Relaxed structures from a DFT study of MgCp2 adsorbed on bare TiN(100)

They can include metastable forms and reference structures, such as a clean host or a free molecule. Learned potentials proposed many of the starting structures, and made any amorphous part.

A slab (C10H10MgN52Ti52), relaxed in r2SCAN+rVV10 with the first 52 atoms held:
125
Lattice="10.77 0 0 0 10.77 0 0 0 27" pbc="T T F"
N 0 0 5
Ti 2.071 0.414 5
N 4.142 0.828 5
Ti 6.213 1.243 5
N 8.285 1.657 5
Ti 10.356 2.071 5
N 1.657 2.485 5
Ti 3.728 2.9 5
N 5.799 3.314 5
Ti 7.87 3.728 5
N 9.941 4.142 5
Ti 1.243 4.557 5
N 3.314 4.971 5
Ti 5.385 5.385 5
N 7.456 5.799 5
Ti 9.527 6.213 5
N 0.828 6.628 5
Ti 2.9 7.042 5
N 4.971 7.456 5
Ti 7.042 7.87 5
N 9.113 8.285 5
Ti 0.414 8.699 5
N 2.485 9.113 5
Ti 4.557 9.527 5
N 6.628 9.941 5
Ti 8.699 10.356 5
Ti 0 0 7.112
N 2.071 0.414 7.112
Ti 4.142 0.828 7.112
N 6.213 1.243 7.112
Ti 8.285 1.657 7.112
N 10.356 2.071 7.112
Ti 1.657 2.485 7.112
N 3.728 2.9 7.112
Ti 5.799 3.314 7.112
N 7.87 3.728 7.112
Ti 9.941 4.142 7.112
N 1.243 4.557 7.112
Ti 3.314 4.971 7.112
N 5.385 5.385 7.112
Ti 7.456 5.799 7.112
N 9.527 6.213 7.112
Ti 0.828 6.628 7.112
N 2.9 7.042 7.112
Ti 4.971 7.456 7.112
N 7.042 7.87 7.112
Ti 9.113 8.285 7.112
N 0.414 8.699 7.112
Ti 2.485 9.113 7.112
N 4.557 9.527 7.112
Ti 6.628 9.941 7.112
N 8.699 10.356 7.112
N 0 0.001 9.24
Ti 2.07 0.416 9.225
N 4.141 0.828 9.241
Ti 6.211 1.244 9.221
N 8.285 1.658 9.24
Ti 10.358 2.076 9.228
N 1.657 2.485 9.238
Ti 3.725 2.9 9.227
N 5.799 3.314 9.241
Ti 7.875 3.729 9.226
N 9.941 4.142 9.238
Ti 1.24 4.556 9.21
N 3.314 4.971 9.238
Ti 5.385 5.384 9.222
N 7.457 5.798 9.241
Ti 9.53 6.209 9.228
N 0.828 6.628 9.238
Ti 2.898 7.04 9.227
N 4.971 7.455 9.24
Ti 7.043 7.869 9.222
N 9.114 8.284 9.24
Ti 0.415 8.697 9.222
N 2.485 9.113 9.241
Ti 4.555 9.526 9.222
N 6.627 9.941 9.239
Ti 8.699 10.357 9.221
Ti 4.14 0.828 11.232
Ti 8.284 1.658 11.23
Ti 1.656 2.494 11.239
Ti 5.799 3.315 11.231
Ti 9.954 4.144 11.247
Ti 3.309 4.97 11.231
Ti 7.457 5.797 11.231
Ti 0.829 6.62 11.235
Ti 4.971 7.455 11.231
Ti 9.114 8.286 11.229
Ti 2.483 9.112 11.232
Ti 6.627 9.941 11.23
Ti 0 10.768 11.229
N 1.247 4.558 11.312
N 2.071 0.412 11.393
N 6.213 1.242 11.386
N 10.353 2.067 11.373
N 3.729 2.9 11.385
N 7.869 3.727 11.394
N 5.387 5.386 11.389
N 9.525 6.216 11.378
N 2.9 7.042 11.386
N 7.042 7.871 11.386
N 0.413 8.7 11.391
N 4.556 9.527 11.386
N 8.698 10.355 11.386
H 0.838 2.158 14.145
H 9.56 3.903 14.059
C 10.611 4.158 14.132
C 0.923 3.235 14.191
C 0.381 5.469 14.234
H 10.582 6.389 14.22
C 2.124 3.976 14.33
H 3.12 3.56 14.381
C 1.79 5.356 14.356
H 2.487 6.179 14.43
Mg 0.833 4.359 16.24
H 9.711 2.764 17.985
C 10.516 3.477 18.081
C 10.377 4.888 18.13
H 9.449 5.437 18.079
H 1.555 2.176 18.21
C 1.125 3.167 18.201
C 1.839 4.387 18.324
C 0.901 5.45 18.281
H 2.907 4.488 18.446
H 1.13 6.502 18.365

A slab (C10H10MgN52Ti52), relaxed in r2SCAN+rVV10 with the first 52 atoms held:
125
Lattice="10.77 0 0 0 10.77 0 0 0 27" pbc="T T F"
N 0 0 5
Ti 2.071 0.414 5
N 4.142 0.828 5
Ti 6.213 1.243 5
N 8.285 1.657 5
Ti 10.356 2.071 5
N 1.657 2.485 5
Ti 3.728 2.9 5
N 5.799 3.314 5
Ti 7.87 3.728 5
N 9.941 4.142 5
Ti 1.243 4.557 5
N 3.314 4.971 5
Ti 5.385 5.385 5
N 7.456 5.799 5
Ti 9.527 6.213 5
N 0.828 6.628 5
Ti 2.9 7.042 5
N 4.971 7.456 5
Ti 7.042 7.87 5
N 9.113 8.285 5
Ti 0.414 8.699 5
N 2.485 9.113 5
Ti 4.557 9.527 5
N 6.628 9.941 5
Ti 8.699 10.356 5
Ti 0 0 7.112
N 2.071 0.414 7.112
Ti 4.142 0.828 7.112
N 6.213 1.243 7.112
Ti 8.285 1.657 7.112
N 10.356 2.071 7.112
Ti 1.657 2.485 7.112
N 3.728 2.9 7.112
Ti 5.799 3.314 7.112
N 7.87 3.728 7.112
Ti 9.941 4.142 7.112
N 1.243 4.557 7.112
Ti 3.314 4.971 7.112
N 5.385 5.385 7.112
Ti 7.456 5.799 7.112
N 9.527 6.213 7.112
Ti 0.828 6.628 7.112
N 2.9 7.042 7.112
Ti 4.971 7.456 7.112
N 7.042 7.87 7.112
Ti 9.113 8.285 7.112
N 0.414 8.699 7.112
Ti 2.485 9.113 7.112
N 4.557 9.527 7.112
Ti 6.628 9.941 7.112
N 8.699 10.356 7.112
N 0 0 9.238
Ti 2.07 0.413 9.209
N 4.143 0.829 9.237
Ti 6.213 1.242 9.223
N 8.286 1.656 9.241
Ti 10.358 2.068 9.227
N 1.657 2.486 9.237
Ti 3.727 2.897 9.227
N 5.799 3.313 9.24
Ti 7.871 3.726 9.222
N 9.942 4.142 9.24
Ti 1.244 4.555 9.222
N 3.313 4.971 9.241
Ti 5.383 5.384 9.222
N 7.456 5.799 9.24
Ti 9.528 6.215 9.221
N 0.829 6.629 9.24
Ti 2.898 7.045 9.225
N 4.97 7.456 9.241
Ti 7.04 7.872 9.221
N 9.113 8.286 9.24
Ti 0.417 8.703 9.228
N 2.486 9.113 9.238
Ti 4.553 9.528 9.227
N 6.628 9.942 9.241
Ti 8.702 10.357 9.225
Ti 0.011 0.001 11.241
Ti 4.136 0.828 11.234
Ti 8.286 1.655 11.232
Ti 1.658 2.478 11.234
Ti 5.8 3.312 11.231
Ti 9.943 4.143 11.23
Ti 3.312 4.97 11.231
Ti 7.456 5.799 11.23
Ti 0.829 6.627 11.23
Ti 4.969 7.456 11.231
Ti 9.112 8.285 11.23
Ti 2.484 9.123 11.242
Ti 6.628 9.943 11.23
N 2.074 0.417 11.309
N 6.215 1.243 11.391
N 10.355 2.073 11.382
N 3.729 2.901 11.384
N 7.871 3.728 11.386
N 1.242 4.558 11.39
N 5.385 5.385 11.386
N 9.527 6.213 11.386
N 2.9 7.04 11.393
N 7.042 7.87 11.386
N 0.412 8.696 11.377
N 4.559 9.527 11.381
N 8.698 10.354 11.393
H 2.034 8.757 14.137
H 10.607 10.313 14.142
C 2.023 9.839 14.178
C 0.862 10.662 14.181
C 1.284 1.244 14.271
C 2.703 1.259 14.325
H 0.635 2.109 14.286
H 4.19 10.36 14.275
C 3.159 10.685 14.267
H 3.328 2.14 14.374
Mg 1.934 0.17 16.241
H 2.809 8.752 18.145
H 0.179 9.307 18.094
C 0.98 10.03 18.142
C 0.828 0.669 18.211
H 10.662 1.207 18.225
C 2.367 9.737 18.169
C 3.073 0.195 18.256
H 4.146 0.308 18.307
C 2.122 1.247 18.282
H 2.343 2.301 18.357

A slab (C10H10MgN52Ti52), relaxed in r2SCAN+rVV10 with the first 52 atoms held:
125
Lattice="10.77 0 0 0 10.77 0 0 0 27" pbc="T T F"
N 0 0 5
Ti 2.071 0.414 5
N 4.142 0.828 5
Ti 6.213 1.243 5
N 8.285 1.657 5
Ti 10.356 2.071 5
N 1.657 2.485 5
Ti 3.728 2.9 5
N 5.799 3.314 5
Ti 7.87 3.728 5
N 9.941 4.142 5
Ti 1.243 4.557 5
N 3.314 4.971 5
Ti 5.385 5.385 5
N 7.456 5.799 5
Ti 9.527 6.213 5
N 0.828 6.628 5
Ti 2.9 7.042 5
N 4.971 7.456 5
Ti 7.042 7.87 5
N 9.113 8.285 5
Ti 0.414 8.699 5
N 2.485 9.113 5
Ti 4.557 9.527 5
N 6.628 9.941 5
Ti 8.699 10.356 5
Ti 0 0 7.112
N 2.071 0.414 7.112
Ti 4.142 0.828 7.112
N 6.213 1.243 7.112
Ti 8.285 1.657 7.112
N 10.356 2.071 7.112
Ti 1.657 2.485 7.112
N 3.728 2.9 7.112
Ti 5.799 3.314 7.112
N 7.87 3.728 7.112
Ti 9.941 4.142 7.112
N 1.243 4.557 7.112
Ti 3.314 4.971 7.112
N 5.385 5.385 7.112
Ti 7.456 5.799 7.112
N 9.527 6.213 7.112
Ti 0.828 6.628 7.112
N 2.9 7.042 7.112
Ti 4.971 7.456 7.112
N 7.042 7.87 7.112
Ti 9.113 8.285 7.112
N 0.414 8.699 7.112
Ti 2.485 9.113 7.112
N 4.557 9.527 7.112
Ti 6.628 9.941 7.112
N 8.699 10.356 7.112
Ti 2.058 0.404 9.219
N 4.14 0.828 9.234
Ti 6.218 1.244 9.214
N 8.287 1.655 9.236
Ti 10.357 2.054 9.225
N 1.657 2.487 9.233
Ti 3.732 2.9 9.215
N 5.8 3.314 9.234
Ti 7.867 3.728 9.216
N 9.942 4.14 9.235
Ti 1.241 4.575 9.223
N 3.312 4.973 9.235
Ti 5.381 5.383 9.214
N 7.458 5.8 9.235
Ti 9.541 6.222 9.221
N 0.827 6.633 9.24
Ti 2.883 7.044 9.232
N 4.968 7.456 9.239
Ti 7.044 7.871 9.218
N 9.113 8.287 9.244
N 2.484 9.111 9.246
Ti 4.551 9.526 9.22
N 6.629 9.942 9.238
Ti 8.714 10.356 9.229
N 0.002 10.764 9.245
Ti 0.414 8.697 9.303
Ti 4.145 0.84 11.219
Ti 8.275 1.656 11.224
Ti 1.668 2.493 11.214
Ti 5.8 3.314 11.226
Ti 9.929 4.135 11.22
Ti 3.328 4.97 11.224
Ti 7.453 5.789 11.221
Ti 4.977 7.451 11.229
Ti 9.066 8.277 11.234
Ti 2.524 9.125 11.243
Ti 6.618 9.947 11.227
Ti 0.003 0.015 11.3
N 2.087 0.428 11.343
N 1.249 4.538 11.34
N 9.512 6.202 11.347
Ti 0.832 6.607 11.296
N 6.212 1.245 11.377
N 10.352 2.085 11.352
N 3.732 2.901 11.375
N 7.867 3.727 11.375
N 5.387 5.383 11.378
N 2.915 7.038 11.379
N 7.039 7.869 11.382
N 4.557 9.531 11.383
N 8.683 10.359 11.376
N 0.408 8.694 11.544
H 0.886 5.588 13.145
H 0.054 1.07 13.262
Mg 0.392 8.543 13.746
C 0.228 0.232 13.932
C 0.652 6.292 13.948
H 2.457 0.125 14.04
H 9.172 6.206 13.994
C 1.497 10.591 14.431
C 10.098 6.356 14.533
H 8.932 10.585 14.659
C 9.998 10.435 14.764
H 2.656 6.354 14.94
C 1.58 6.406 15.036
C 1.273 9.776 15.558
C 10.641 9.684 15.764
C 10.248 6.526 15.905
C 0.858 6.555 16.213
H 2.031 9.298 16.158
H 10.157 9.122 16.545
H 9.442 6.651 16.615
H 1.278 6.708 17.198

A slab (C10H10MgN52Ti52), relaxed in rev-vdW-DF2 with the first 52 atoms held:
125
Lattice="10.7851 0 0 0 10.7851 0 0 0 27.0378" pbc="T T F"
N 0 0 5.007
Ti 2.074 0.415 5.007
N 4.148 0.829 5.007
Ti 6.222 1.245 5.007
N 8.297 1.659 5.007
Ti 10.37 2.074 5.007
N 1.659 2.489 5.007
Ti 3.733 2.904 5.007
N 5.807 3.319 5.007
Ti 7.881 3.733 5.007
N 9.955 4.148 5.007
Ti 1.245 4.563 5.007
N 3.319 4.978 5.007
Ti 5.393 5.393 5.007
N 7.466 5.807 5.007
Ti 9.54 6.222 5.007
N 0.829 6.637 5.007
Ti 2.904 7.052 5.007
N 4.978 7.466 5.007
Ti 7.052 7.881 5.007
N 9.126 8.297 5.007
Ti 0.415 8.711 5.007
N 2.489 9.126 5.007
Ti 4.563 9.54 5.007
N 6.637 9.955 5.007
Ti 8.711 10.37 5.007
Ti 0 0 7.122
N 2.074 0.415 7.122
Ti 4.148 0.829 7.122
N 6.222 1.245 7.122
Ti 8.297 1.659 7.122
N 10.37 2.074 7.122
Ti 1.659 2.489 7.122
N 3.733 2.904 7.122
Ti 5.807 3.319 7.122
N 7.881 3.733 7.122
Ti 9.955 4.148 7.122
N 1.245 4.563 7.122
Ti 3.319 4.978 7.122
N 5.393 5.393 7.122
Ti 7.466 5.807 7.122
N 9.54 6.222 7.122
Ti 0.829 6.637 7.122
N 2.904 7.052 7.122
Ti 4.978 7.466 7.122
N 7.052 7.881 7.122
Ti 9.126 8.297 7.122
N 0.415 8.711 7.122
Ti 2.489 9.126 7.122
N 4.563 9.54 7.122
Ti 6.637 9.955 7.122
N 8.711 10.37 7.122
Ti 2.073 0.415 9.232
Ti 6.221 1.246 9.23
Ti 10.371 2.079 9.237
N 1.659 2.488 9.25
Ti 3.731 2.904 9.235
Ti 7.886 3.734 9.236
Ti 1.242 4.563 9.221
N 3.319 4.978 9.25
Ti 5.392 5.391 9.23
Ti 9.544 6.218 9.236
Ti 2.901 7.05 9.236
Ti 7.052 7.881 9.23
Ti 0.416 8.707 9.233
Ti 4.561 9.54 9.231
Ti 8.712 10.372 9.23
N 0 0 9.254
N 4.147 0.83 9.254
N 8.296 1.66 9.254
N 5.807 3.319 9.255
N 9.955 4.148 9.251
N 7.467 5.807 9.253
N 0.829 6.637 9.251
N 4.977 7.466 9.253
N 9.126 8.296 9.253
N 2.488 9.125 9.255
N 6.637 9.956 9.253
Ti 4.146 0.829 11.246
Ti 8.295 1.66 11.246
Ti 1.659 2.495 11.247
Ti 5.807 3.32 11.247
Ti 3.314 4.977 11.244
Ti 7.465 5.807 11.244
Ti 4.978 7.466 11.245
Ti 9.125 8.298 11.244
Ti 2.487 9.125 11.247
Ti 6.636 9.956 11.245
Ti 0.001 10.783 11.245
Ti 9.966 4.15 11.26
N 1.248 4.561 11.334
Ti 0.83 6.627 11.254
N 2.074 0.413 11.404
N 6.221 1.244 11.399
N 10.37 2.07 11.392
N 3.734 2.904 11.4
N 7.88 3.733 11.408
N 5.393 5.393 11.403
N 9.536 6.226 11.386
N 2.905 7.051 11.399
N 7.051 7.882 11.399
N 0.413 8.711 11.407
N 4.562 9.54 11.4
N 8.71 10.37 11.4
H 9.445 4.614 14.083
C 10.533 4.606 14.16
C 0.595 5.756 14.213
H 0.265 6.794 14.17
H 0.226 2.417 14.263
C 0.573 3.449 14.278
C 1.924 3.881 14.402
C 1.937 5.306 14.362
H 2.818 5.943 14.418
H 2.798 3.236 14.483
Mg 0.751 4.649 16.285
H 9.121 5.387 17.987
H 9.938 2.815 18.121
C 10.148 5.048 18.106
C 10.578 3.693 18.177
C 0.509 5.881 18.238
H 0.511 6.969 18.242
C 1.206 3.689 18.354
C 1.648 5.042 18.391
H 1.834 2.807 18.459
H 2.674 5.374 18.534

A slab (C10H10MgN52Ti52), relaxed in vdW-DF2 with the first 52 atoms held:
125
Lattice="11.0371 0 0 0 11.0371 0 0 0 27.6696" pbc="T T F"
N 0 0 5.124
Ti 2.122 0.424 5.124
N 4.245 0.849 5.124
Ti 6.367 1.274 5.124
N 8.491 1.698 5.124
Ti 10.613 2.122 5.124
N 1.698 2.547 5.124
Ti 3.821 2.972 5.124
N 5.943 3.396 5.124
Ti 8.065 3.821 5.124
N 10.188 4.245 5.124
Ti 1.274 4.67 5.124
N 3.396 5.094 5.124
Ti 5.519 5.519 5.124
N 7.641 5.943 5.124
Ti 9.763 6.367 5.124
N 0.849 6.792 5.124
Ti 2.972 7.217 5.124
N 5.094 7.641 5.124
Ti 7.217 8.065 5.124
N 9.339 8.491 5.124
Ti 0.424 8.915 5.124
N 2.547 9.339 5.124
Ti 4.67 9.763 5.124
N 6.792 10.188 5.124
Ti 8.915 10.613 5.124
Ti 0 0 7.288
N 2.122 0.424 7.288
Ti 4.245 0.849 7.288
N 6.367 1.274 7.288
Ti 8.491 1.698 7.288
N 10.613 2.122 7.288
Ti 1.698 2.547 7.288
N 3.821 2.972 7.288
Ti 5.943 3.396 7.288
N 8.065 3.821 7.288
Ti 10.188 4.245 7.288
N 1.274 4.67 7.288
Ti 3.396 5.094 7.288
N 5.519 5.519 7.288
Ti 7.641 5.943 7.288
N 9.763 6.367 7.288
Ti 0.849 6.792 7.288
N 2.972 7.217 7.288
Ti 5.094 7.641 7.288
N 7.217 8.065 7.288
Ti 9.339 8.491 7.288
N 0.424 8.915 7.288
Ti 2.547 9.339 7.288
N 4.67 9.763 7.288
Ti 6.792 10.188 7.288
N 8.915 10.613 7.288
Ti 2.122 0.424 9.449
Ti 6.367 1.275 9.449
Ti 1.272 4.672 9.444
Ti 5.517 5.518 9.449
Ti 7.218 8.065 9.448
Ti 4.669 9.763 9.449
Ti 8.915 10.615 9.449
N 0 0 9.483
N 4.244 0.849 9.481
N 8.49 1.699 9.482
Ti 10.613 2.126 9.454
N 1.698 2.546 9.476
Ti 3.819 2.972 9.452
N 5.943 3.397 9.482
Ti 8.068 3.821 9.452
N 10.187 4.245 9.475
N 3.397 5.094 9.476
N 7.641 5.943 9.481
Ti 9.768 6.366 9.455
N 0.849 6.793 9.476
Ti 2.968 7.215 9.454
N 5.094 7.641 9.481
N 9.34 8.49 9.481
Ti 0.425 8.91 9.453
N 2.547 9.338 9.482
N 6.792 10.188 9.48
Ti 0.001 0 11.518
Ti 4.244 0.849 11.517
Ti 8.489 1.699 11.517
Ti 1.698 2.55 11.513
Ti 5.943 3.398 11.518
Ti 10.195 4.246 11.519
Ti 3.392 5.093 11.514
Ti 7.64 5.943 11.515
Ti 0.85 6.784 11.524
Ti 5.095 7.641 11.516
Ti 9.339 8.492 11.515
Ti 2.546 9.339 11.517
Ti 6.792 10.188 11.516
N 1.275 4.667 11.605
N 9.761 6.369 11.646
N 2.123 0.423 11.657
N 6.367 1.273 11.655
N 10.614 2.122 11.655
N 3.82 2.972 11.656
N 8.064 3.821 11.66
N 5.519 5.519 11.658
N 2.973 7.216 11.652
N 7.216 8.066 11.655
N 0.423 8.916 11.662
N 4.67 9.764 11.655
N 8.914 10.613 11.655
H 9.838 5.022 14.65
H 0.509 7.112 14.608
C 10.914 4.961 14.721
C 0.783 6.069 14.691
C 2.111 5.554 14.818
H 3.019 6.141 14.817
H 0.253 2.76 14.895
C 0.646 3.766 14.865
C 2.027 4.133 14.925
H 2.862 3.452 15.002
Mg 0.958 5.049 16.83
H 9.722 6.064 18.619
C 10.72 5.663 18.708
C 0.892 6.423 18.736
H 0.967 7.498 18.672
C 0.025 4.284 18.85
H 10.367 3.459 18.887
C 1.981 5.513 18.895
C 1.445 4.191 18.965
H 3.024 5.78 18.973
H 2.012 3.284 19.106
